Relaxed crystal structures

PbSe (Cmcm), relaxed in PBE:
{"group": "Cmcm", "cell": {"a": 4.337, "b": 12.422, "c": 4.484}, "sites": [["Pb", "4c", 0, 0.3656, 0.25], ["Se", "4c", 0, 0.1366, 0.25]]}

PbSe (I4/m), relaxed in PBE:
{"group": "I4/m", "cell": {"a": 10.043, "c": 6.216}, "sites": [["Pb", "8h", 0.3292, 0.1063, 0], ["Se", "8h", 0.1837, 0.3979, 0]]}

PbSe (R-3), relaxed in PBE:
{"group": "R-3", "cell": {"a": 11.506, "c": 10.755}, "sites": [["Pb", "18f", 0.0472, 0.2377, 0.1692], ["Se", "18f", 0.7833, 0.0461, 0.3482]]}

PbSe (P4/nmm), relaxed in PBE:
{"group": "P4/nmm", "origin": 1, "cell": {"a": 5.351, "c": 4.215}, "sites": [["Pb", "2c", 0, 0.5, 0.3191], ["Se", "2a", 0, 0, 0]]}

PbSe (R-3c), relaxed in PBE:
{"group": "R-3c", "cell": {"a": 14.595, "c": 6.225}, "sites": [["Pb", "18e", 0.2045, 0, 0.25], ["Se", "18e", 0.8078, 0, 0.25]]}

PbSe (I41/a), relaxed in PBE:
{"group": "I4_1/a", "origin": 1, "cell": {"a": 12.745, "c": 6.262}, "sites": [["Pb", "16f", 0.0839, 0.1328, 0.2612], ["Se", "16f", 0.8639, 0.0848, 0.2468]]}

PbSe (I4/m), relaxed in PBE:
{"group": "I4/m", "cell": {"a": 15.593, "c": 4.317}, "sites": [["Pb", "8h", 0.0394, 0.1601, 0], ["Pb", "8h", 0.3333, 0.1563, 0], ["Se", "8h", 0.0403, 0.3402, 0], ["Se", "8h", 0.3318, 0.3613, 0]]}

PbSe (C2/m), relaxed in PBE:
{"group": "C2/m", "cell": {"a": 15.961, "b": 4.234, "c": 10.931, "beta": 134.89}, "sites": [["Pb", "4i", 0.6627, 0, 0.7804], ["Pb", "4i", 0.8837, 0, 0.7337], ["Se", "4i", 0.3374, 0, 0.9352], ["Se", "4i", 0.3751, 0, 0.5395]]}

PbSe (P63/m), relaxed in PBE:
{"group": "P6_3/m", "cell": {"a": 9.031, "c": 6.241}, "sites": [["Pb", "6h", 0.3367, 0.0055, 0.25], ["Se", "6h", 0.66, 0.9866, 0.25]]}

PbSe (R3m), relaxed in PBE:
{"group": "R3m", "cell": {"a": 5.208, "c": 28.134}, "sites": [["Pb", "3a", 0, 0, 0], ["Pb", "3a", 0, 0, 0.2228], ["Pb", "3a", 0, 0, 0.4456], ["Se", "3a", 0, 0, 0.1025], ["Se", "3a", 0, 0, 0.3274], ["Se", "3a", 0, 0, 0.5504]]}
